Relaxed structures from a DFT study of these cases:
- a parallel bilayer of H-MoTe2 in AbA BcB stacking; under a vertical pressure of 0.5 GPa, sites lettered from the bottom, anions in capitals
- a parallel bilayer of H-MoTe2 midway between AbA BcB and AbA CaC stacking; under a vertical pressure of 0.5 GPa, sites lettered from the bottom, anions in capitals
- a parallel bilayer of H-MoTe2 in AbA AbA stacking; under a vertical pressure of 0.5 GPa, sites lettered from the bottom, anions in capitals
- a parallel bilayer of H-MoTe2 sliding from AbA BcB to AbA CaC stacking; under a vertical pressure of 0.5 GPa, sites lettered from the bottom, anions in capitals
- a parallel bilayer of H-MoTe2 with its upper layer shifted 1/6 of the cell's long diagonal from AbA AbA stacking; under a vertical pressure of 0.5 GPa, sites lettered from the bottom, anions in capitals
- a parallel bilayer of H-MoTe2 with its upper layer shifted 5/12 of the cell's long diagonal from AbA AbA stacking; under a vertical pressure of 0.5 GPa, sites lettered from the bottom, anions in capitals

They can include metastable forms, forms that only their symmetry keeps from distorting, and reference structures, such as a clean host or a free molecule. Many lattices were held, and may come from another functional.

A free-standing sheet (2 Mo and 4 Te atoms), relaxed in r2SCAN+rVV10 under a vertical pressure of 0.5 GPa:
6
Lattice="3.0624 -1.7681 0 3.0624 1.7681 0 0 0 25" pbc="T T F"
Te 0 0 6.827
Mo 2.042 0 8.623
Te 0 0 10.42
Te 0 0 14.58
Mo 2.042 0 16.377
Te 0 0 18.173

A free-standing sheet (2 Mo and 4 Te atoms), relaxed in r2SCAN+rVV10 with the layers' lateral shift held under a vertical pressure of 0.5 GPa:
6
Lattice="3.0624 -1.7681 0 3.0624 1.7681 0 0 0 25" pbc="T T F"
Te 0.005 0 6.965
Mo 2.042 0 8.76
Te 6.12 0 10.558
Te 1.026 0 14.442
Mo 3.062 0 16.24
Te 1.016 0 18.035

A free-standing sheet (2 Mo and 4 Te atoms), relaxed in r2SCAN+rVV10 under a vertical pressure of 0.5 GPa:
6
Lattice="3.0624 -1.7681 0 3.0624 1.7681 0 0 0 25" pbc="T T F"
Te 0 0 7.165
Mo 2.042 0 8.96
Te 0 0 10.758
Te 2.042 0 14.243
Mo 4.083 0 16.039
Te 2.042 0 17.835

A free-standing sheet (2 Mo and 4 Te atoms), relaxed in r2SCAN+rVV10 with the layers' lateral shift held under a vertical pressure of 0.5 GPa:
6
Lattice="3.0624 -1.7681 0 3.0624 1.7681 0 0 0 25" pbc="T T F"
Te 6.123 0 7.129
Mo 2.042 0 8.924
Te 0.002 0 10.722
Te 2.55 0 14.279
Mo 4.594 0 16.075
Te 2.554 0 17.871

A free-standing sheet (2 Mo and 4 Te atoms), relaxed in r2SCAN+rVV10 with the layers' lateral shift held under a vertical pressure of 0.5 GPa:
6
Lattice="3.0624 -1.7681 0 3.0624 1.7681 0 0 0 25" pbc="T T F"
Te 0 0 7.099
Mo 2.042 0 8.894
Te 0 0 10.691
Te 3.063 0 14.309
Mo 5.104 0 16.106
Te 3.062 0 17.901

A free-standing sheet (2 Mo and 4 Te atoms), relaxed in rev-vdW-DF2 under a vertical pressure of 0.5 GPa:
6
Lattice="3.0509 -1.7614 0 3.0509 1.7614 0 0 0 25" pbc="T T F"
Te 0 0 6.834
Mo 2.034 0 8.647
Te 0 0 10.463
Te 0 0 14.537
Mo 2.034 0 16.353
Te 0 0 18.166

A free-standing sheet (2 Mo and 4 Te atoms), relaxed in rev-vdW-DF2 with the layers' lateral shift held under a vertical pressure of 0.5 GPa:
6
Lattice="3.0509 -1.7614 0 3.0509 1.7614 0 0 0 25" pbc="T T F"
Te 0.005 0 6.974
Mo 2.034 0 8.786
Te 6.096 0 10.603
Te 1.022 0 14.397
Mo 3.05 0 16.214
Te 1.012 0 18.027

A free-standing sheet (2 Mo and 4 Te atoms), relaxed in rev-vdW-DF2 under a vertical pressure of 0.5 GPa:
6
Lattice="3.0509 -1.7614 0 3.0509 1.7614 0 0 0 25" pbc="T T F"
Te 0 0 7.191
Mo 2.034 0 9.002
Te 0 0 10.82
Te 2.034 0 14.181
Mo 4.068 0 15.996
Te 2.034 0 17.81

A free-standing sheet (2 Mo and 4 Te atoms), relaxed in rev-vdW-DF2 with the layers' lateral shift held under a vertical pressure of 0.5 GPa:
6
Lattice="3.0509 -1.7614 0 3.0509 1.7614 0 0 0 25" pbc="T T F"
Te 6.099 0 7.149
Mo 2.034 0 8.961
Te 0.003 0 10.779
Te 2.54 0 14.222
Mo 4.577 0 16.037
Te 2.545 0 17.851

A free-standing sheet (2 Mo and 4 Te atoms), relaxed in rev-vdW-DF2 with the layers' lateral shift held under a vertical pressure of 0.5 GPa:
6
Lattice="3.0509 -1.7614 0 3.0509 1.7614 0 0 0 25" pbc="T T F"
Te -0.001 0 7.116
Mo 2.034 0 8.929
Te 0 0 10.745
Te 3.051 0 14.255
Mo 5.085 0 16.071
Te 3.05 0 17.884

A free-standing sheet (2 Mo and 4 Te atoms), relaxed in optB86b-vdW under a vertical pressure of 0.5 GPa:
6
Lattice="3.047 -1.7592 0 3.047 1.7592 0 0 0 25" pbc="T T F"
Te 0 0 6.832
Mo 2.031 0 8.645
Te 0 0 10.462
Te 0 0 14.538
Mo 2.031 0 16.355
Te 0 0 18.168

A free-standing sheet (2 Mo and 4 Te atoms), relaxed in optB86b-vdW with the layers' lateral shift held under a vertical pressure of 0.5 GPa:
6
Lattice="3.047 -1.7592 0 3.047 1.7592 0 0 0 25" pbc="T T F"
Te 0.005 0 6.97
Mo 2.032 0 8.783
Te 6.088 0 10.601
Te 1.021 0 14.399
Mo 3.047 0 16.217
Te 1.011 0 18.03

A free-standing sheet (2 Mo and 4 Te atoms), relaxed in optB86b-vdW under a vertical pressure of 0.5 GPa:
6
Lattice="3.047 -1.7592 0 3.047 1.7592 0 0 0 25" pbc="T T F"
Te 0 0 7.187
Mo 2.031 0 8.999
Te 0 0 10.818
Te 2.031 0 14.184
Mo 4.063 0 15.999
Te 2.031 0 17.814

A free-standing sheet (2 Mo and 4 Te atoms), relaxed in optB86b-vdW with the layers' lateral shift held under a vertical pressure of 0.5 GPa:
6
Lattice="3.047 -1.7592 0 3.047 1.7592 0 0 0 25" pbc="T T F"
Te 6.091 0 7.145
Mo 2.031 0 8.958
Te 0.003 0 10.776
Te 2.537 0 14.225
Mo 4.571 0 16.041
Te 2.541 0 17.855

A free-standing sheet (2 Mo and 4 Te atoms), relaxed in optB86b-vdW with the layers' lateral shift held under a vertical pressure of 0.5 GPa:
6
Lattice="3.047 -1.7592 0 3.047 1.7592 0 0 0 25" pbc="T T F"
Te -0.001 0 7.112
Mo 2.031 0 8.926
Te 0 0 10.743
Te 3.047 0 14.257
Mo 5.079 0 16.074
Te 3.046 0 17.888

A free-standing sheet (2 Mo and 4 Te atoms), relaxed in LDA under a vertical pressure of 0.5 GPa:
6
Lattice="3.0005 -1.7324 0 3.0005 1.7324 0 0 0 25" pbc="T T F"
Te 0 0 6.861
Mo 2 0 8.659
Te 0 0 10.46
Te 0 0 14.54
Mo 2 0 16.341
Te 0 0 18.139

A free-standing sheet (2 Mo and 4 Te atoms), relaxed in LDA with the layers' lateral shift held under a vertical pressure of 0.5 GPa:
6
Lattice="3.0005 -1.7324 0 3.0005 1.7324 0 0 0 25" pbc="T T F"
Te 0.005 0 7.016
Mo 2.001 0 8.814
Te 5.996 0 10.616
Te 1.004 0 14.385
Mo 3 0 16.186
Te 0.996 0 17.984

A free-standing sheet (2 Mo and 4 Te atoms), relaxed in LDA under a vertical pressure of 0.5 GPa:
6
Lattice="3.0005 -1.7324 0 3.0005 1.7324 0 0 0 25" pbc="T T F"
Te 0 0 7.272
Mo 2 0 9.069
Te 0 0 10.872
Te 2 0 14.129
Mo 4.001 0 15.929
Te 2 0 17.728

A free-standing sheet (2 Mo and 4 Te atoms), relaxed in LDA with the layers' lateral shift held under a vertical pressure of 0.5 GPa:
6
Lattice="3.0005 -1.7324 0 3.0005 1.7324 0 0 0 25" pbc="T T F"
Te 5.998 0 7.223
Mo 2 0 9.02
Te 0.003 0 10.822
Te 2.498 0 14.179
Mo 4.501 0 15.979
Te 2.503 0 17.778

A free-standing sheet (2 Mo and 4 Te atoms), relaxed in LDA with the layers' lateral shift held under a vertical pressure of 0.5 GPa:
6
Lattice="3.0005 -1.7324 0 3.0005 1.7324 0 0 0 25" pbc="T T F"
Te 6 0 7.183
Mo 2 0 8.981
Te 0.001 0 10.782
Te 3.001 0 14.218
Mo 5.001 0 16.019
Te 3 0 17.817

A free-standing sheet (2 Mo and 4 Te atoms), relaxed in r2SCAN+rVV10 with the layers' lateral shift held under a vertical pressure of 0.5 GPa:
6
Lattice="3.0624 -1.7681 0 3.0624 1.7681 0 0 0 25" pbc="T T F"
Te 3.062 1.763 7.043
Mo 2.042 -0.001 8.838
Te 3.063 -1.762 10.635
Te 3.063 0.436 14.365
Mo 5.104 0.443 16.162
Te 3.062 0.447 17.957
